Relaxed structures: amorphous Si65Y27Al8 oxynitride with 20% N

A learned potential made each cell by melting and quenching, and DFT then relaxed it at 0 K.

A cell of the glass, with its volume free (Al3N13O50Si25Y10), relaxed in r2SCAN+rVV10:
101
Lattice="10.9065 0 0 0 10.9065 0 0 0 10.9065" pbc="T T T"
Al 4.6 0.369 0.007
O 6.102 8.593 0.005
O 0.392 0.198 0.105
O 2.945 0.343 0.612
Si 8.975 1.755 0.559
O 7.86 3.032 0.593
Y 9.752 9.778 0.581
Y 1.361 2.041 0.8
O 9.808 7.412 0.973
Y 5.663 3.067 1.333
O 3.481 7.361 1.314
Si 6.199 9.301 1.442
N 5.556 10.897 1.576
O 4.251 4.726 1.662
O 9.935 4.987 2.041
O 7.737 9.532 1.977
N 9.205 0.917 2.072
O 3.335 2.475 2.066
O 1.651 4.781 2.287
Si 9.514 6.538 2.338
Si 3.074 4.029 2.512
O 5.642 8.221 2.578
O 1.088 0.871 2.736
Y 3.285 0.216 2.774
Al 7.337 0.311 2.771
Si 4.063 7.658 2.766
O 8.097 6.788 2.928
O 6.831 2.051 2.951
Si 0.287 5.066 3.089
O 10.431 9.626 3.066
Si 10.477 0.47 3.179
N 0.004 6.801 3.408
N 3.254 8.933 3.482
O 6.187 4.398 3.843
O 4.235 6.329 3.763
O 0.053 3.812 4.099
O 2.965 3.848 4.094
Si 10.788 8.374 4.15
Si 6.889 2.95 4.319
Y 7.359 8.234 4.255
O 7.052 10.452 4.393
O 8.449 3.235 4.686
Si 5.367 5.569 4.694
N 10.23 1.071 4.762
Si 9.973 2.747 4.924
Si 2.755 9.154 5.039
O 1.082 9.075 5.061
O 2.998 10.846 5.138
N 9.548 8.334 5.319
N 5.949 2.176 5.434
O 6.227 6.736 5.368
Si 2.986 3.936 5.659
N 4.53 4.679 5.992
O 1.793 4.879 6.271
O 3.311 8.281 6.253
N 3.275 2.461 6.402
O 10.468 3.187 6.435
Y 6.307 0.102 6.477
Si 5.002 2.991 6.502
Y 10.652 10.566 6.533
Si 3.049 0.767 6.604
O 10.292 5.781 6.568
Si 9.839 7.347 6.66
Si 0.319 4.527 6.899
O 1.698 0.178 7.323
O 4.373 0.304 7.334
Y 3.754 6.531 7.403
O 8.476 7.383 7.54
O 0.174 8.049 7.508
O 7.699 1.092 7.644
O 5.688 2.887 7.947
O 9.092 9.914 8.127
N 6.479 9.18 8.229
O 10.172 1.267 8.346
Si 8.023 8.663 8.436
O 0.645 4.021 8.466
Si 8.709 0.576 8.74
N 3.613 4.268 8.842
O 2.084 6.672 8.838
O 8.643 3.707 9.033
Si 0.716 7.487 8.985
Al 10.189 2.882 9.092
O 4.658 7.333 9.183
Si 5.003 3.379 9.318
Si 2.147 3.621 9.338
Si 5.374 8.78 9.44
O 1.921 2.024 9.468
O 10.469 6.428 9.496
Y 1.922 10.604 9.622
O 4.286 9.977 9.743
O 8.564 8.234 9.946
O 0.734 8.766 9.938
Si 7.688 4.19 10.245
O 4.839 2.037 10.341
N 6.009 4.356 10.253
N 8.453 0.544 10.391
Si 9.243 6.832 10.447
Y 3.61 5.9 10.719
O 1.917 4.214 10.815
O 8.246 5.645 10.756
O 10.262 2.636 10.869

A cell of the glass, with its volume free (Al3N12O51Si24Y11), relaxed in r2SCAN+rVV10:
101
Lattice="11.1512 0 0 0 11.1512 0 0 0 11.1512" pbc="T T T"
O 7.003 10.673 0.01
O 9.477 8.836 0.058
Y 10.315 10.941 0.06
O 1.989 4.062 0.197
N 0.859 1.514 0.373
O 5.531 5.225 0.606
Y 4.444 3.158 0.657
N 10.451 3.91 0.738
O 2.74 10.667 0.738
Si 0.743 3.11 0.895
Al 8.834 3.079 0.966
O 10.044 6.713 1.101
N 8.136 4.781 1.345
O 4.585 7.883 1.497
O 0.446 9.713 1.64
Si 7.365 10.32 1.622
Si 9.79 5.214 1.682
N 7.209 8.658 1.747
Si 6.59 5.024 1.88
Si 1.874 10.269 2.104
N 8.975 10.754 2.102
Y 9.727 8.52 2.348
O 6.694 0.468 2.441
O 3.63 2.179 2.404
Si 5.867 7.913 2.422
O 1.122 3.033 2.542
O 5.912 3.678 2.468
O 8.833 2.332 2.559
Si 8.258 0.902 2.95
O 6.263 6.335 2.9
O 2.694 9.119 2.876
O 1.746 0.4 3.153
Si 2.275 2.025 3.211
O 10.231 5.125 3.23
O 5.304 8.65 3.788
Si 3.673 8.732 4.128
Y 5.638 2.681 4.409
O 9.991 8.066 4.427
Y 11.067 3.671 4.542
O 8.003 1.036 4.563
N 2.064 2.322 4.846
O 4.056 4.189 4.837
O 3.407 7.261 4.762
O 4.582 0.996 4.965
O 10.613 1.265 5.249
Y 5.25 6.037 5.181
O 6.89 4.553 5.312
N 3.333 9.789 5.4
Y 1.475 0.294 5.523
O 7.855 8.958 5.599
Si 9.085 1.408 5.728
Si 2.733 3.65 5.743
Si 9.263 8.15 5.827
N 1.372 4.67 5.877
Si 4.348 11.002 6.035
O 8.935 3.022 6.067
O 5.823 10.482 6.513
Si 7.515 3.781 6.598
O 8.865 6.789 6.643
O 5.659 7.843 6.613
Si 6.636 9.101 6.653
O 8.699 0.419 6.912
O 6.433 2.629 6.899
O 10.17 8.98 6.912
Y 3.355 7.938 6.95
O 4.026 5.91 7.171
N 3.425 3.257 7.261
Al 0.911 5.558 7.347
O 1.15 7.354 7.296
N 3.445 0.427 7.394
O 1.291 9.956 7.383
Si 0.307 8.673 7.831
O 7.908 4.746 7.859
O 10.508 5.222 7.98
Si 9.068 5.899 8.011
Si 3.642 4.652 8.123
O 7.443 9.433 8.115
Si 2.539 10.556 8.343
Si 8.207 10.928 8.273
Y 4.889 2.083 8.467
O 2.075 5.106 8.76
O 3.334 9.219 8.82
O 7.038 0.757 8.925
O 9.354 10.791 9.324
O 8.983 6.819 9.389
O 0.108 8.597 9.395
N 4.656 4.418 9.455
O 1.67 11.135 9.579
N 5.541 7.377 9.975
Y 7.501 8.362 10.242
Si 4.973 5.853 10.324
O 3.505 1.647 10.407
Si 1.911 5.42 10.406
Si 7.183 1.073 10.534
Al 10.411 7.418 10.524
O 0.695 6.378 10.55
O 6.034 2.127 10.777
O 3.292 6.243 10.765
Si 2.224 0.813 10.877
Y 3.714 8.423 10.87
O 8.599 1.666 11.057

A cell of the glass, with its volume free (Al3N13O50Si25Y10), relaxed in r2SCAN+rVV10:
101
Lattice="10.7779 0 0 0 10.7779 0 0 0 10.7779" pbc="T T T"
Si 5.475 9.279 0.091
O 5.765 5.127 0.169
N 1.554 2.964 0.628
Y 8.578 4.106 0.627
Si 2.708 4.174 0.745
O 2.532 8.268 0.79
Si 2.097 1.379 0.938
Si 1.452 6.973 0.989
N 9.219 10.143 1.049
O 0.829 0.396 1.054
Si 10 0.871 1.059
Al 5.52 6.484 1.273
O 3.931 3.345 1.489
O 4.806 9.572 1.548
N 2.388 5.615 1.618
O 5.492 1.402 1.679
Si 3.538 8.69 2.026
O 6.862 3.6 2.078
O 0.277 7.302 2.068
O 9.285 5.224 2.306
N 9.326 1.723 2.376
O 4.219 7.212 2.372
N 2.803 1.205 2.521
O 6.779 6.297 2.475
Si 4.286 2.063 2.563
Si 6.404 4.816 3.015
Si 10.098 6.332 3.088
Si 3.274 5.743 3.189
Y 7.158 1.661 3.285
O 4.759 5.012 3.251
N 2.602 9.321 3.272
Y 9.428 9.534 3.283
Si 1.975 0.159 3.651
Si 10.186 1.782 3.834
O 9.073 7.447 3.761
O 0.524 2.954 3.863
N 0.289 0.276 3.981
O 4.954 2.45 3.976
O 2.615 4.437 4.117
O 7.532 10.389 4.104
N 0.187 5.747 4.4
O 2.855 6.81 4.383
Si 1.008 4.311 4.53
O 6.889 4.514 4.521
Si 2.683 8.39 4.704
O 8.965 2.101 4.913
O 2.509 0.267 5.214
Y 7.682 6.456 5.244
O 1.263 8.503 5.469
Y 4.903 4.145 5.616
O 5.443 6.498 5.652
N 3.934 8.897 5.75
O 9.22 9.542 5.809
Si 7.667 10.076 5.758
O 6.686 8.707 5.965
O 4.802 0.748 6.162
O 0.954 4.181 6.193
Si 3.582 10.51 6.325
Si 5.242 7.96 6.352
Al 8.226 2.585 6.488
O 8.655 4.432 6.538
Y 0.839 6.545 6.468
Y 0.385 10.298 6.542
N 7.373 0.611 6.734
O 6.367 2.866 6.659
O 0.854 1.593 6.836
Si 5.929 1.333 7.205
Si 1.358 3.002 7.276
O 2.992 3.428 7.381
O 7.721 6.601 7.419
Si 8.695 5.342 7.875
O 2.552 6.085 7.906
N 2.897 10.437 7.88
O 9.047 2.377 8.008
O 4.925 4.866 8.001
O 4.949 7.822 7.951
O 0.676 8.407 8.043
O 10.147 6.09 8.069
Si 3.361 4.734 8.36
N 5.138 1.405 8.727
O 0.901 3.425 8.749
Y 2.799 8.245 8.853
Y 6.225 6.287 9.044
Si 3.847 0.404 9.104
Al 10.444 7.462 9.18
O 8.847 10.761 9.191
O 8.028 4.921 9.286
Si 8.758 1.616 9.363
O 9.002 8.178 9.841
O 4.343 9.734 9.814
O 3.251 4.465 9.981
O 7.505 2.231 10.224
O 1.013 7.007 10.222
Si 0.332 3.279 10.258
O 3.099 1.056 10.446
Si 8.559 9.654 10.375
N 10.008 1.988 10.483
O 6.924 9.779 10.545
Y 5.513 2.791 10.599
O 10.482 4.683 10.647
O 5.509 7.655 10.749

A cell of the glass, with its volume free (Al3N13O50Si25Y10), relaxed in r2SCAN+rVV10:
101
Lattice="10.8303 0 0 0 10.8303 0 0 0 10.8303" pbc="T T T"
N 7.117 6.797 0.034
Y 4.295 3.291 0.073
N 5.539 10.7 0.086
N 9.529 7.887 0.582
O 6.204 4.324 0.839
O 3.161 5.381 1.065
Si 7.99 7.622 1.226
Si 0.274 8.031 1.153
O 7.935 0.619 1.282
Y 1.069 4.691 1.344
O 10.764 1.208 1.429
O 4.543 7.581 1.419
O 2.673 10.566 1.412
O 7.228 8.934 1.855
Si 9.286 1.31 1.978
Y 4.726 9.766 1.967
O 3.742 2.983 2.12
O 0.693 6.746 2.078
Si 3.957 6.264 2.165
O 0.535 9.307 2.176
O 9.022 2.851 2.406
O 8.017 6.496 2.513
Y 7.309 4.104 2.67
Si 1.732 10.275 2.712
Al 7.691 10.304 2.917
O 4.951 5.224 2.988
O 6.069 0.21 3.243
O 9.155 0.414 3.368
Si 4.422 3.662 3.436
O 0.653 4.396 3.424
O 3.067 6.859 3.503
N 1.539 0.771 3.754
N 5.884 2.906 3.837
N 2.962 9.561 3.79
Si 8.4 6.592 4.09
O 5.157 8.361 4.138
Y 0.057 2.406 4.179
Y 0.832 6.338 4.33
Si 5.828 1.339 4.449
O 8.54 4.969 4.374
O 7.743 9.3 4.411
O 9.716 7.369 4.482
Si 3.554 8.129 4.471
Si 2.802 0.232 4.749
O 3.418 3.893 4.681
O 7.104 6.919 5
Si 6.521 8.425 5
N 4.331 0.956 5.187
O 7.052 1.033 5.486
O 0.677 8.894 5.617
O 8.956 2.821 5.693
O 1.26 2.84 5.799
Si 8.786 4.425 5.916
Y 9.49 9.44 5.959
Si 2.608 3.636 6.073
N 3.055 7.893 6.077
O 10.272 5.073 6.152
N 2.48 10.784 6.431
O 6.252 8.953 6.473
Si 8.096 1.634 6.577
N 2.108 5.271 6.611
Si 1.922 9.182 6.603
O 4.679 5.726 6.741
O 7.602 4.881 6.846
Si 3.792 1.037 6.855
N 9.234 0.537 7.148
O 3.481 2.656 7.111
Si 3.304 6.484 7.15
Si 0.565 5.221 7.389
Al 6.118 5.403 7.629
O 7.274 2.425 7.706
O 8.605 8.465 7.736
Si 6.985 8.5 7.862
O 4.665 0.417 8.073
O 1.459 8.956 8.127
O 0.117 6.528 8.164
O 6.656 6.943 8.203
O 0.503 3.882 8.258
N 3.22 7.026 8.768
Si 9.538 0.681 8.857
O 6.154 9.215 8.998
Al 7.876 2.9 9.259
Si 2.264 8.296 9.347
O 5.464 5.023 9.361
Y 9.242 6.726 9.444
O 0.016 10.759 9.377
N 9.587 2.322 9.507
O 8.137 0.128 9.595
O 7.953 4.641 9.559
Si 4.389 0.052 9.663
Si 10.785 3.501 9.733
O 3.424 9.484 9.804
Y 5.115 7.64 9.959
O 3.488 1.375 10.08
O 6.661 2.186 10.344
Si 6.724 5.229 10.445
O 10.381 4.884 10.537
O 1.31 3.043 10.592
Si 7.03 0.615 10.675
Y 1.393 0.8 10.715
O 1.328 8.117 10.682

A cell of the glass, with its volume free (Al3N12O51Si24Y11), relaxed in r2SCAN+rVV10:
101
Lattice="10.9042 0 0 0 10.9042 0 0 0 10.9042" pbc="T T T"
N 2.261 0.75 0.023
O 0.357 9.435 0.028
O 4.823 0.176 0.061
O 7.754 10.812 0.111
Y 6.626 1.633 0.329
O 7.189 6.002 0.28
O 4.654 3.569 0.488
N 3.819 6.187 0.581
Si 1.666 10.206 0.605
Y 1.082 2.7 0.718
N 6.001 8.761 0.68
O 9.81 6.351 0.91
N 2.984 9.081 0.859
O 7.857 3.421 0.955
Si 4.668 9.7 0.983
Si 0.235 5.467 1.19
Si 4.051 4.687 1.544
Si 2.949 7.395 1.457
O 10.201 1.508 1.566
Y 10.023 8.415 1.568
N 1.301 6.8 1.943
Y 6.15 7.084 2.103
N 2.717 3.894 2.222
O 10.718 4.234 2.196
O 1.05 10.536 2.253
O 6.676 1.572 2.418
O 4.774 10.297 2.502
O 5.251 5.066 2.605
Si 10.5 0.419 2.722
O 3.873 7.686 2.756
Y 8.797 3.017 2.893
O 8.403 7.627 3.017
O 9.496 10.07 2.998
Al 5.65 0.61 3.399
O 8.114 5.089 3.702
Si 1.162 6.581 3.653
Y 2.892 9.866 3.665
Si 2.556 3.907 3.881
Si 8.882 6.456 4.048
O 10.497 6.518 3.955
O 4.071 1.065 4.136
O 10.404 1.36 4.051
O 6.247 8.336 4.106
N 2.118 5.444 4.496
O 1.894 7.829 4.499
O 1.868 2.581 4.566
Y 6.036 4.591 4.702
O 6.718 0.202 4.806
O 7.257 2.755 4.775
O 3.994 3.642 4.772
Y 8.146 9.307 4.754
O 4.576 6.672 5.12
O 1.598 10.741 5.208
Al 0.754 1.389 5.347
Si 2.945 6.71 5.31
Si 3.783 2.099 5.359
Si 5.265 8.188 5.369
O 4.051 9.252 5.422
O 8.524 7.059 5.55
Si 6.776 1.571 5.774
N 5.229 1.89 6.4
O 6.668 5.441 6.466
O 9.2 10.026 6.543
O 2.87 1.763 6.705
O 6.217 8.389 6.666
O 2.91 7.218 6.836
N 10.635 1.598 6.86
Si 8.092 6.025 6.889
O 7.792 1.341 6.988
O 9.266 4.99 7.026
Y 2.402 9.725 7.035
Si 9.227 0.63 7.143
O 1.266 5.423 7.498
O 0.848 8.236 7.576
Si 4.208 1.377 7.693
Si 1.673 6.879 7.933
O 7.79 7.015 8.214
Si 6.358 7.962 8.273
N 3.848 10.787 8.402
Si 0.182 1.176 8.486
O 1.028 10.71 8.487
Y 10.655 4.535 8.617
O 9.536 0.495 8.783
Y 10.231 9.045 8.858
N 5.091 7.362 9.048
O 6.998 9.313 8.981
O 4.019 4.89 9.134
N 4.282 2.172 9.223
O 10.288 6.896 9.229
O 0.461 2.444 9.43
O 2.417 7.015 9.375
O 6.455 3.693 9.71
Si 3.936 6.45 9.71
Si 4.799 3.664 9.761
O 8.819 4.79 9.813
Si 3.622 0.674 9.906
Al 8.859 6.584 10.215
Si 7.245 9.355 10.602
Si 7.528 4.493 10.702
O 8.595 8.357 10.735
O 0.853 4.746 10.795

A cell of the glass, with its volume free (Al3N13O50Si25Y10), relaxed in r2SCAN+rVV10:
101
Lattice="10.9684 0 0 0 10.9684 0 0 0 10.9684" pbc="T T T"
N 6.255 9.839 0.325
O 5.704 7.17 0.447
O 3.72 8.841 0.403
N 5.117 4.3 0.521
O 8.709 7.922 0.529
O 8.74 3.327 0.813
Si 1.935 5.483 0.772
O 0.301 5.411 0.966
Y 3.693 0.128 1.201
O 8.157 0.238 1.224
Y 10.001 1.378 1.228
N 1.207 9.081 1.183
Si 1.568 2.782 1.413
Si 2.673 8.312 1.542
N 2.606 4.11 1.634
O 2.596 6.726 1.613
Si 6.775 10.529 1.734
O 2.124 1.347 1.866
Si 4.28 4.146 2.039
Si 8.495 7.781 2.123
O 0.155 2.963 2.263
O 8.039 6.283 2.426
Y 9.859 4.72 2.528
N 5.601 0.308 2.609
O 7.446 9.02 2.687
Al 0.222 9.207 2.673
O 4.686 2.731 2.774
O 3.269 9.089 2.838
O 9.862 8.069 2.895
O 10.518 10.809 2.873
O 4.831 5.289 3.006
Si 5.356 1.569 3.671
O 9.227 1.653 3.962
Y 6.599 5.657 3.997
O 8.162 4.049 4.077
O 5.582 7.946 4.154
O 0.95 8.698 4.179
Si 6.944 8.844 4.328
Si 10.156 0.339 4.392
Al 2.654 8.938 4.477
O 6.687 2.01 4.558
O 10.215 5.616 4.698
Si 8.186 2.61 4.76
O 6.739 10.273 4.927
O 4.462 1.394 5.037
O 7.911 7.696 4.987
O 0.548 0.847 5.104
Y 10.19 7.849 5.271
O 0.436 3.286 5.376
N 3.3 7.52 5.435
N 9.466 10.186 5.387
O 2.886 10.369 5.377
O 1.636 5.511 5.477
Si 4.93 7.528 5.66
Si 0.196 4.837 5.785
O 5.801 6.154 5.997
Si 3.551 0.612 6.133
Si 0.839 1.963 6.203
O 8.35 2.412 6.384
Si 2.334 6.593 6.421
Y 6.66 0.563 6.553
O 2.393 1.697 6.709
N 5.495 8.627 6.817
O 1.052 7.564 6.98
Si 9.585 10.068 7.07
O 10.754 4.942 7.322
Y 7.235 7.337 7.334
O 9.157 8.485 7.283
N 4.526 0.212 7.486
O 0.263 10.056 7.45
O 0.052 1.983 7.639
O 3.096 5.835 7.6
Si 4.433 9.488 7.845
Al 9.257 1.984 7.903
O 2.83 9.144 7.906
N 8.611 0.186 8.041
Si 1.249 8.871 7.983
N 3.921 3.51 9.004
Si 3.505 5.168 9.037
Y 2.521 1.711 9.171
O 9.04 3.199 9.208
O 4.972 5.934 9.33
O 5.028 8.964 9.253
O 7.579 7.911 9.386
Y 0.103 4.723 9.487
O 0.807 8.648 9.52
O 9.785 6.367 9.603
O 6.605 2.801 9.956
N 2.205 5.498 10.075
Y 8.294 9.966 10.141
Si 8.424 6.8 10.24
Si 4.971 3.042 10.257
O 2.087 10.863 10.288
Si 7.949 3.663 10.386
N 7.464 5.369 10.416
O 4.283 1.638 10.719
Si 5.78 5.687 10.734
Si 0.887 9.827 10.662
O 1.026 2.664 10.775
Si 5.243 8.626 10.802
O 10.401 10.608 10.755
